Relaxed structures from a DFT study of the Σ29 (423)[11-2] symmetric tilt grain boundary in diamond-cubic Ge

They can include metastable forms and reference structures, such as a clean host or a free molecule. Learned potentials proposed many of the starting structures, and made any amorphous part.

One form of the boundary (Ge236), relaxed in r2SCAN:
236
Lattice="13.9049 0 0 -4.635 12.4801 0 0 0 31.329" pbc="T T T"
Ge 2.567 10.467 0.145
Ge 9.532 10.462 0.136
Ge 0.226 6.389 0.372
Ge 7.19 6.367 0.358
Ge 6.081 8.545 0.592
Ge -0.91 8.555 0.613
Ge 10.725 4.462 0.742
Ge 3.694 4.474 0.897
Ge 9.556 6.617 0.983
Ge 2.568 6.64 1.081
Ge 0.25 2.502 1.462
Ge 7.218 2.526 1.486
Ge -0.909 4.658 1.681
Ge 6.025 4.657 1.683
Ge 10.784 0.633 1.887
Ge 3.686 0.542 2.092
Ge 9.584 2.757 2.104
Ge 2.564 2.712 2.268
Ge 2.554 11.119 2.503
Ge 9.523 11.118 2.537
Ge 6.038 0.8 2.797
Ge 13.041 0.806 2.858
Ge -0.936 9.202 2.996
Ge 6.075 9.199 2.966
Ge 4.927 11.367 3.074
Ge 2.57 7.275 3.441
Ge 9.545 7.28 3.36
Ge -2.112 11.318 3.452
Ge 1.37 9.396 3.808
Ge 8.371 9.396 3.838
Ge 6.042 5.316 4.035
Ge -0.894 5.318 4.054
Ge 4.877 7.459 4.234
Ge -2.09 7.459 4.258
Ge 9.59 3.414 4.448
Ge 8.422 5.548 4.644
Ge 2.566 3.32 4.688
Ge 1.472 5.51 4.732
Ge 6.054 1.474 5.175
Ge 13.027 1.458 5.284
Ge 4.891 3.639 5.437
Ge 11.854 3.615 5.39
Ge 4.941 12.047 5.381
Ge 8.443 1.722 5.781
Ge -2.138 11.926 5.895
Ge 1.421 1.637 6.215
Ge 1.37 10.061 6.183
Ge 8.356 10.036 6.259
Ge 0.226 12.218 6.495
Ge 7.151 12.157 6.463
Ge -2.095 8.068 6.628
Ge 4.867 8.126 6.576
Ge 3.757 10.303 6.582
Ge 8.449 6.243 6.962
Ge 1.48 6.178 7.062
Ge -3.299 10.148 7.268
Ge 0.216 8.249 7.388
Ge 7.154 8.261 7.416
Ge 11.89 4.231 7.776
Ge 4.944 4.431 7.792
Ge 8.489 2.615 8.072
Ge 10.718 6.387 8.056
Ge 3.723 6.543 8.101
Ge 0.344 4.476 8.423
Ge 7.3 4.659 8.386
Ge 10.923 0.057 8.749
Ge 1.523 2.349 8.71
Ge 4.019 11.42 8.655
Ge 4.965 0.555 8.802
Ge 10.725 2.538 9.111
Ge 7.327 0.868 9.185
Ge 3.931 2.741 9.242
Ge 6.877 7.859 9.835
Ge -0.11 8.08 9.811
Ge -3.629 9.86 9.88
Ge 8.312 5.899 10.212
Ge -2.61 7.61 10.205
Ge 0.814 5.922 10.275
Ge 4.435 7.649 10.326
Ge 3.46 9.887 10.456
Ge -0.201 11.785 10.833
Ge 0.909 1.253 11.018
Ge 8.015 9.63 11.004
Ge 6.795 11.702 10.97
Ge 1.08 9.744 11.097
Ge -2.579 11.55 11.349
Ge 7.796 1.01 11.562
Ge 11.183 2.976 11.59
Ge 4.348 3.01 11.73
Ge 4.526 11.48 11.945
Ge 12.569 1.014 12.087
Ge 5.486 0.914 12.322
Ge 7.816 5.007 12.395
Ge 0.925 5.004 12.466
Ge 2.05 2.824 12.558
Ge 8.966 2.858 12.635
Ge 11.265 6.946 12.643
Ge 4.359 6.938 12.743
Ge -1.526 4.765 12.889
Ge 5.476 4.778 13.037
Ge 0.925 8.94 13.407
Ge 7.929 8.902 13.38
Ge 9.019 6.718 13.668
Ge 2.081 6.79 13.679
Ge -2.623 10.842 13.757
Ge -1.456 8.678 14.002
Ge 5.582 8.63 14.157
Ge 4.437 10.788 14.214
Ge 12.534 0.308 14.471
Ge 5.486 0.253 14.63
Ge 9.028 10.625 14.73
Ge 2.061 10.609 14.814
Ge 2.029 2.197 14.947
Ge 9.011 2.198 14.994
Ge 3.124 0.019 15.203
Ge -1.456 4.128 15.339
Ge 10.238 0.106 15.384
Ge 5.498 4.13 15.435
Ge -0.262 2.018 15.801
Ge 6.703 2.013 15.809
Ge 2.08 6.113 16.022
Ge 9.044 6.091 16.036
Ge 3.189 3.935 16.257
Ge 10.18 3.925 16.278
Ge -1.455 8.018 16.407
Ge -0.286 5.863 16.648
Ge 5.576 8.006 16.562
Ge 6.702 5.84 16.746
Ge 9.02 9.978 17.126
Ge 2.051 9.954 17.15
Ge 3.245 7.823 17.347
Ge 10.179 7.822 17.345
Ge -1.514 11.847 17.551
Ge -0.314 9.723 17.768
Ge 5.584 11.938 17.756
Ge 6.706 9.768 17.932
Ge -0.253 1.362 18.201
Ge 6.716 1.361 18.167
Ge -3.772 11.674 18.523
Ge 3.232 11.68 18.461
Ge 3.195 3.281 18.63
Ge 4.343 1.113 18.739
Ge 10.206 3.278 18.661
Ge -0.275 5.2 19.024
Ge 11.382 1.162 19.117
Ge 6.7 5.205 19.106
Ge 0.899 3.084 19.503
Ge 7.9 3.084 19.472
Ge 3.228 7.164 19.699
Ge 10.163 7.162 19.719
Ge 4.393 5.021 19.898
Ge 11.36 5.021 19.922
Ge -0.32 9.066 20.113
Ge 0.848 6.932 20.308
Ge 7.798 6.97 20.396
Ge 6.704 9.16 20.352
Ge 3.216 11.006 20.839
Ge -3.757 11.023 20.949
Ge 4.328 0.434 21.046
Ge 4.379 8.841 21.102
Ge -2.584 8.865 21.054
Ge 0.827 10.758 21.445
Ge 11.408 0.554 21.559
Ge 7.9 2.419 21.847
Ge 0.914 2.444 21.923
Ge 7.849 10.844 21.879
Ge 2.119 0.323 22.128
Ge 9.044 0.262 22.159
Ge 5.513 2.177 22.247
Ge 4.403 4.354 22.241
Ge 11.365 4.412 22.293
Ge 0.821 6.237 22.627
Ge 7.79 6.302 22.726
Ge 12.569 2.332 22.932
Ge 2.116 4.219 23.08
Ge 9.054 4.231 23.053
Ge -2.62 8.249 23.44
Ge 4.326 8.049 23.457
Ge -1.448 6.093 23.721
Ge 0.781 9.865 23.736
Ge 5.547 5.937 23.765
Ge 1.97 7.821 24.05
Ge 8.926 8.004 24.088
Ge 5.251 1.06 24.32
Ge 7.747 10.131 24.375
Ge -1.653 12.423 24.414
Ge 4.305 11.925 24.466
Ge -1.455 9.942 24.776
Ge 1.943 11.612 24.85
Ge 5.339 9.739 24.907
Ge 12.899 2.62 25.544
Ge 9.38 4.4 25.475
Ge 2.393 4.621 25.499
Ge 11.88 4.87 25.869
Ge 0.958 6.581 25.876
Ge 8.456 6.558 25.94
Ge 4.835 4.831 25.99
Ge 5.81 2.593 26.121
Ge 9.471 0.695 26.498
Ge 2.475 0.779 26.634
Ge 1.255 2.85 26.668
Ge 8.361 11.227 26.682
Ge 8.19 2.736 26.761
Ge 11.849 0.93 27.014
Ge 1.474 11.47 27.226
Ge -1.913 9.505 27.255
Ge 4.922 9.47 27.394
Ge 4.744 1 27.609
Ge -3.299 11.467 27.751
Ge 3.784 11.566 27.986
Ge 1.454 7.473 28.059
Ge 8.345 7.476 28.13
Ge 7.22 9.656 28.222
Ge -1.995 5.534 28.308
Ge 0.303 9.622 28.3
Ge 4.911 5.542 28.407
Ge 10.796 7.715 28.553
Ge 3.794 7.702 28.702
Ge 1.341 3.578 29.045
Ge 8.344 3.54 29.071
Ge 7.189 5.69 29.344
Ge 0.251 5.762 29.333
Ge 11.893 1.638 29.422
Ge 10.726 3.802 29.667
Ge 3.688 3.85 29.821
Ge 4.833 1.692 29.879
Ge -3.264 12.172 30.136
Ge 3.784 12.227 30.294
Ge 0.242 1.855 30.395
Ge 7.209 1.871 30.478
Ge 7.241 10.283 30.611
Ge 0.259 10.282 30.658
Ge 6.146 12.461 30.868
Ge 10.726 8.352 31.003
Ge -0.968 12.374 31.049
Ge 3.772 8.35 31.1

One form of the boundary (Ge238), relaxed in r2SCAN:
238
Lattice="13.9049 0 0 -4.635 12.4801 0 0 0 31.5707" pbc="T T T"
Ge 2.534 10.427 0.128
Ge 9.499 10.424 0.121
Ge 0.187 6.342 0.339
Ge 7.175 6.336 0.349
Ge -0.934 8.512 0.628
Ge 6.06 8.518 0.553
Ge 10.658 4.414 0.695
Ge 3.631 4.404 1.021
Ge 9.531 6.586 0.995
Ge 2.527 6.596 1.07
Ge 0.199 2.448 1.442
Ge 7.187 2.475 1.46
Ge -0.985 4.598 1.605
Ge 6.004 4.614 1.673
Ge 10.743 0.594 1.882
Ge 3.653 0.477 2.085
Ge 9.546 2.723 2.102
Ge 2.499 2.624 2.309
Ge 2.531 11.07 2.485
Ge 9.493 11.083 2.537
Ge 6.012 0.737 2.769
Ge 13 0.767 2.861
Ge 6.063 9.178 2.919
Ge -0.958 9.156 3.015
Ge 4.895 11.333 3.089
Ge 2.527 7.237 3.428
Ge 9.516 7.251 3.379
Ge -2.14 11.27 3.465
Ge 1.349 9.366 3.814
Ge 8.339 9.367 3.853
Ge -1.007 5.247 3.963
Ge 6.028 5.279 4.022
Ge 4.866 7.438 4.163
Ge -2.123 7.422 4.285
Ge 9.551 3.382 4.458
Ge 1.342 5.41 4.565
Ge 2.507 3.251 4.697
Ge 8.394 5.523 4.676
Ge 6.039 1.388 5.145
Ge 12.996 1.429 5.297
Ge 4.873 3.534 5.346
Ge 11.814 3.585 5.414
Ge 4.918 12.019 5.409
Ge 8.412 1.692 5.796
Ge -2.16 11.889 5.918
Ge 1.389 1.593 6.248
Ge 1.354 10.027 6.191
Ge 8.328 10.007 6.294
Ge 4.89 8.152 6.485
Ge 7.129 12.137 6.495
Ge 0.206 12.182 6.532
Ge 3.729 10.295 6.637
Ge -2.123 8.032 6.675
Ge 1.299 6.067 6.844
Ge 8.435 6.208 7.01
Ge -3.317 10.123 7.303
Ge 0.213 8.203 7.378
Ge 3.607 6.369 7.496
Ge 7.125 8.226 7.464
Ge 4.934 4.31 7.667
Ge 11.877 4.23 7.813
Ge 8.469 2.597 8.096
Ge 10.691 6.376 8.153
Ge 0.337 4.46 8.435
Ge 7.241 4.634 8.42
Ge 1.504 2.322 8.745
Ge 4.068 11.382 8.729
Ge 10.949 0.061 8.806
Ge 4.986 0.549 8.849
Ge 7.356 0.839 9.248
Ge 10.712 2.548 9.162
Ge 3.917 2.742 9.262
Ge 3.195 6.476 9.806
Ge -0.032 8.061 9.826
Ge 6.981 7.853 9.918
Ge -3.559 9.873 9.957
Ge 8.354 5.823 10.235
Ge 0.939 5.85 10.332
Ge -2.487 7.642 10.261
Ge 3.5 9.968 10.618
Ge 4.737 7.87 10.926
Ge -0.159 11.812 10.906
Ge 6.851 11.717 11.036
Ge 0.944 1.284 11.1
Ge 8.092 9.64 11.088
Ge 1.112 9.74 11.157
Ge -2.534 11.581 11.427
Ge 7.829 1.074 11.634
Ge 11.216 3.012 11.665
Ge 4.369 3.098 11.773
Ge 4.587 11.572 12.06
Ge 12.604 1.042 12.16
Ge 5.516 0.973 12.383
Ge 7.846 5.059 12.475
Ge 2.079 2.875 12.628
Ge 0.9 5.029 12.581
Ge 9.002 2.912 12.724
Ge -2.59 6.978 12.719
Ge -1.499 4.786 13.035
Ge 5.533 4.823 13.175
Ge 4.487 7.038 13.183
Ge 7.977 8.949 13.498
Ge 0.97 8.977 13.485
Ge 9.068 6.764 13.744
Ge 2.105 6.819 13.791
Ge -2.572 10.883 13.848
Ge -1.405 8.714 14.078
Ge 4.48 10.859 14.335
Ge 5.688 8.739 14.461
Ge 12.566 0.354 14.561
Ge 5.518 0.312 14.706
Ge 9.082 10.68 14.827
Ge 2.094 10.661 14.897
Ge 2.058 2.231 15.021
Ge 9.043 2.258 15.096
Ge 3.165 0.06 15.308
Ge 10.275 0.175 15.496
Ge -1.446 4.16 15.474
Ge 5.529 4.159 15.556
Ge -0.229 2.056 15.906
Ge 6.736 2.053 15.914
Ge 2.095 6.144 16.135
Ge 9.083 6.138 16.124
Ge 3.21 3.962 16.339
Ge 10.204 3.969 16.413
Ge -1.388 8.066 16.48
Ge -0.261 5.894 16.78
Ge 5.639 8.076 16.806
Ge 6.743 5.884 16.855
Ge 2.083 10.005 17.246
Ge 9.071 10.032 17.228
Ge 10.254 7.882 17.39
Ge 3.266 7.866 17.458
Ge -1.473 11.886 17.668
Ge -0.276 9.757 17.887
Ge 5.617 12.003 17.871
Ge 6.771 9.856 18.095
Ge -0.223 1.398 18.322
Ge 6.739 1.41 18.271
Ge -3.73 11.713 18.647
Ge 3.258 11.743 18.554
Ge 3.207 3.302 18.705
Ge 10.228 3.324 18.801
Ge 4.374 1.147 18.875
Ge -0.246 5.229 19.165
Ge 6.742 5.243 19.214
Ge 11.409 1.21 19.251
Ge 0.931 3.113 19.638
Ge 7.921 3.114 19.599
Ge 10.277 7.233 19.748
Ge 3.242 7.201 19.808
Ge 4.404 5.042 19.949
Ge 11.393 5.058 20.07
Ge -0.282 9.098 20.244
Ge 7.928 7.07 20.351
Ge 0.876 6.957 20.461
Ge 6.763 9.229 20.482
Ge 3.231 11.092 20.931
Ge 4.397 8.946 21.131
Ge -3.726 11.051 21.083
Ge 4.352 0.461 21.195
Ge -2.544 8.895 21.199
Ge 0.858 10.788 21.581
Ge 11.43 0.591 21.703
Ge 7.916 2.453 21.977
Ge 7.881 10.887 22.033
Ge 0.942 2.473 22.08
Ge 2.141 0.343 22.28
Ge 9.063 0.298 22.317
Ge 4.38 4.328 22.27
Ge 5.541 2.185 22.422
Ge 11.393 4.448 22.46
Ge 7.971 6.413 22.629
Ge 0.835 6.272 22.795
Ge 12.587 2.357 23.089
Ge 2.145 4.254 23.249
Ge 9.057 4.277 23.163
Ge 5.662 6.111 23.282
Ge 4.336 8.17 23.453
Ge -2.607 8.25 23.599
Ge -1.421 6.104 23.938
Ge 0.801 9.883 23.881
Ge 2.029 7.846 24.206
Ge 8.933 8.02 24.22
Ge 5.202 1.098 24.514
Ge 7.766 10.158 24.53
Ge 4.284 11.931 24.635
Ge -1.679 12.419 24.591
Ge -1.442 9.932 24.947
Ge 5.353 9.738 25.047
Ge 1.914 11.641 25.033
Ge 9.302 4.42 25.611
Ge 6.075 6.004 25.592
Ge 12.829 2.607 25.742
Ge 2.289 4.627 25.703
Ge 11.757 4.839 26.047
Ge 0.916 6.657 26.021
Ge 8.331 6.63 26.117
Ge 5.77 2.512 26.403
Ge 9.429 0.668 26.692
Ge 4.533 4.61 26.712
Ge 2.419 0.763 26.822
Ge 8.158 2.74 26.942
Ge 1.178 2.84 26.873
Ge 8.326 11.197 26.885
Ge 11.804 0.899 27.212
Ge 1.441 11.406 27.419
Ge -1.946 9.468 27.45
Ge 4.901 9.382 27.558
Ge 4.683 0.908 27.846
Ge -3.334 11.438 27.946
Ge 3.754 11.507 28.169
Ge 1.424 7.421 28.261
Ge 8.37 7.451 28.367
Ge 7.191 9.606 28.414
Ge 11.86 5.502 28.504
Ge 0.268 9.568 28.509
Ge 10.769 7.694 28.82
Ge 4.783 5.442 28.968
Ge 3.737 7.657 28.961
Ge 1.293 3.531 29.284
Ge 8.3 3.503 29.271
Ge 0.202 5.716 29.529
Ge 11.842 1.597 29.634
Ge 7.165 5.661 29.576
Ge 10.675 3.766 29.864
Ge 4.79 1.621 30.12
Ge 3.582 3.741 30.246
Ge -3.296 12.126 30.347
Ge 3.752 12.168 30.491
Ge 0.188 1.8 30.612
Ge 7.176 1.819 30.682
Ge 7.212 10.249 30.806
Ge 0.227 10.222 30.882
Ge 6.105 12.42 31.093
Ge 3.741 8.321 31.341
Ge 10.716 8.32 31.259
Ge -1.005 12.305 31.282

One form of the boundary (Ge230), relaxed in r2SCAN:
230
Lattice="13.9049 0 0 2.3175 12.4801 0 0 0 30.5391" pbc="T T T"
Ge 5.495 7.874 0.16
Ge 12.348 7.905 0.217
Ge 3.124 3.789 0.356
Ge 10.048 3.842 0.419
Ge 1.964 5.959 0.493
Ge 13.543 1.909 0.815
Ge 8.888 5.976 0.834
Ge 6.599 1.886 0.864
Ge 5.432 4.019 1.229
Ge 12.347 4.031 1.235
Ge 5.49 12.403 1.358
Ge 12.326 12.445 1.395
Ge 1.953 2.05 1.623
Ge 8.877 2.127 1.712
Ge 1.987 10.483 1.832
Ge 12.373 0.133 1.992
Ge 8.888 10.436 2.103
Ge 5.488 0.154 2.195
Ge 5.496 8.477 2.585
Ge 12.371 8.59 2.586
Ge 4.333 10.609 2.586
Ge 1.98 6.625 2.812
Ge 11.219 10.758 2.824
Ge 14.761 8.808 3.188
Ge 8.853 6.603 3.292
Ge 12.342 4.732 3.6
Ge 7.749 8.77 3.63
Ge 5.428 4.641 3.667
Ge 4.213 6.76 3.843
Ge 11.202 6.885 3.943
Ge 1.926 2.697 3.971
Ge 8.896 2.787 4.084
Ge 14.717 4.896 4.062
Ge 12.399 0.838 4.268
Ge 5.517 0.842 4.561
Ge 7.679 4.859 4.692
Ge 11.238 2.925 4.798
Ge 4.181 2.881 4.854
Ge 4.353 11.251 4.906
Ge 0.787 0.858 5.098
Ge 11.275 11.535 5.187
Ge 14.842 9.739 5.459
Ge 7.799 1.168 5.56
Ge 6.631 11.59 5.822
Ge 13.623 11.778 5.76
Ge 1.126 6.064 6.111
Ge 3.386 7.193 6.142
Ge 7.866 9.497 6.165
Ge 11.332 7.711 6.254
Ge 3.191 9.669 6.422
Ge 13.703 8.019 6.628
Ge 10.281 9.894 6.676
Ge 10.967 2.708 7.234
Ge 3.868 2.809 7.305
Ge 7.428 4.635 7.365
Ge 0.604 0.546 7.481
Ge 12.066 0.568 7.695
Ge 8.512 2.426 7.7
Ge 4.487 0.527 7.763
Ge 14.419 4.715 8.021
Ge 1.597 2.586 8.26
Ge 10.811 6.527 8.319
Ge 3.914 6.518 8.429
Ge 5.184 4.444 8.521
Ge 7.269 8.497 8.505
Ge 12.033 4.447 8.559
Ge 8.444 6.337 8.874
Ge 3.623 10.513 8.873
Ge 14.184 8.303 9.002
Ge 10.729 10.268 9.165
Ge 1.637 6.313 9.428
Ge 4.985 8.415 9.491
Ge 11.877 8.176 9.768
Ge 14.178 12.291 9.947
Ge 8.441 10.085 10.023
Ge 15.371 10.165 10.034
Ge 7.316 12.272 9.968
Ge 8.425 1.783 10.165
Ge 11.827 12.078 10.498
Ge 1.598 1.82 10.554
Ge 4.898 12.038 10.557
Ge 11.952 3.711 10.89
Ge 5.057 3.754 10.917
Ge 6.183 1.597 11.172
Ge 13.107 1.559 11.172
Ge 8.447 5.675 11.319
Ge 9.593 3.503 11.583
Ge 1.555 5.624 11.706
Ge 2.768 3.514 11.844
Ge 5.033 7.647 11.889
Ge 11.891 7.566 12.089
Ge 13.063 5.419 12.255
Ge 6.183 5.484 12.252
Ge 8.438 9.503 12.435
Ge 15.431 9.509 12.419
Ge 2.754 7.413 12.824
Ge 9.565 7.353 12.779
Ge 11.886 11.458 12.903
Ge 4.993 11.432 12.978
Ge 6.157 9.293 13.304
Ge 13.101 9.338 13.251
Ge 13.088 0.909 13.521
Ge 6.202 0.941 13.557
Ge 2.663 11.229 13.735
Ge 9.61 11.227 13.756
Ge 9.601 2.887 14.022
Ge 10.735 0.71 14.239
Ge 2.743 2.845 14.17
Ge 3.88 0.678 14.299
Ge 13.045 4.767 14.585
Ge 6.183 4.829 14.674
Ge 14.261 2.65 14.779
Ge 7.328 2.67 14.94
Ge 2.735 6.741 15.176
Ge 9.586 6.75 15.175
Ge 10.727 4.606 15.429
Ge 3.874 4.575 15.487
Ge 13.098 8.691 15.626
Ge 6.174 8.638 15.689
Ge 14.259 6.521 15.763
Ge 7.334 6.504 16.104
Ge 2.68 10.571 16.085
Ge 9.624 10.594 16.133
Ge 3.875 8.449 16.504
Ge 10.791 8.461 16.498
Ge 10.732 0.077 16.628
Ge 3.896 0.035 16.664
Ge 14.269 10.43 16.893
Ge 7.346 10.354 16.981
Ge 14.236 1.997 17.101
Ge 3.849 12.347 17.262
Ge 7.334 2.044 17.372
Ge 10.734 12.326 17.464
Ge 11.89 1.871 17.855
Ge 3.852 3.891 17.856
Ge 10.726 4.003 17.855
Ge 5.004 1.722 18.094
Ge 14.242 5.855 18.081
Ge 1.461 3.672 18.457
Ge 7.37 5.877 18.561
Ge 8.473 3.71 18.9
Ge 3.881 7.748 18.87
Ge 10.795 7.839 18.936
Ge 12.009 5.72 19.112
Ge 5.02 5.596 19.213
Ge 14.296 9.783 19.24
Ge 1.506 7.584 19.331
Ge 7.326 9.693 19.354
Ge 3.824 11.642 19.537
Ge 10.706 11.638 19.83
Ge 8.543 7.621 19.962
Ge 4.984 9.555 20.068
Ge 12.042 9.599 20.124
Ge 11.869 1.229 20.176
Ge 15.435 11.622 20.368
Ge 4.948 0.945 20.457
Ge 1.38 2.741 20.728
Ge 8.423 11.312 20.83
Ge 2.599 0.702 21.03
Ge 9.592 0.89 21.091
Ge 8.357 2.983 21.435
Ge 12.836 5.287 21.412
Ge 1.192 6.416 21.38
Ge 4.891 4.77 21.523
Ge 13.032 2.811 21.692
Ge 5.942 2.586 21.945
Ge 2.519 4.461 21.898
Ge 5.255 9.772 22.504
Ge 8.794 7.845 22.635
Ge 12.354 9.671 22.574
Ge 15.618 11.934 22.75
Ge 7.71 10.054 22.97
Ge 4.156 11.912 22.965
Ge 11.735 11.953 23.032
Ge 1.804 7.765 23.29
Ge 14.625 9.894 23.53
Ge 5.412 5.953 23.588
Ge 12.309 5.962 23.699
Ge 8.954 3.983 23.774
Ge 4.19 8.033 23.828
Ge 11.039 8.037 23.79
Ge 12.6 1.967 24.142
Ge 7.778 6.143 24.143
Ge 2.038 4.177 24.271
Ge 5.493 2.212 24.434
Ge 14.585 6.167 24.698
Ge 11.237 4.065 24.76
Ge 4.346 4.304 25.038
Ge 2.045 0.189 25.217
Ge 8.907 0.208 25.238
Ge 0.852 2.315 25.303
Ge 7.781 2.396 25.292
Ge 7.797 10.697 25.434
Ge 4.396 0.402 25.768
Ge 11.324 0.442 25.827
Ge 14.624 10.66 25.823
Ge 11.165 8.726 26.187
Ge 4.27 8.769 26.16
Ge 3.115 10.921 26.442
Ge 10.04 10.883 26.442
Ge 7.776 6.805 26.589
Ge 6.63 8.977 26.852
Ge 14.667 6.856 26.976
Ge 13.454 8.966 27.113
Ge 11.189 4.833 27.158
Ge 4.331 4.914 27.359
Ge 10.04 6.996 27.522
Ge 3.16 7.061 27.524
Ge 0.791 2.971 27.689
Ge 7.784 2.977 27.704
Ge 6.658 5.127 28.048
Ge 13.469 5.067 28.094
Ge 4.336 1.022 28.173
Ge 11.23 1.048 28.247
Ge 3.122 3.142 28.521
Ge 10.065 3.187 28.573
Ge 10.021 11.539 28.826
Ge 3.134 11.571 28.79
Ge 6.612 1.253 29.026
Ge 13.559 1.251 29.004
Ge 6.621 9.593 29.292
Ge 13.48 9.635 29.44
Ge 5.488 11.77 29.509
Ge 12.342 11.802 29.569
Ge 3.177 7.713 29.854
Ge 10.039 7.651 29.943
Ge 1.962 9.83 30.049
Ge 8.895 9.81 30.209
Ge 6.636 5.73 30.444
Ge 13.487 5.739 30.446
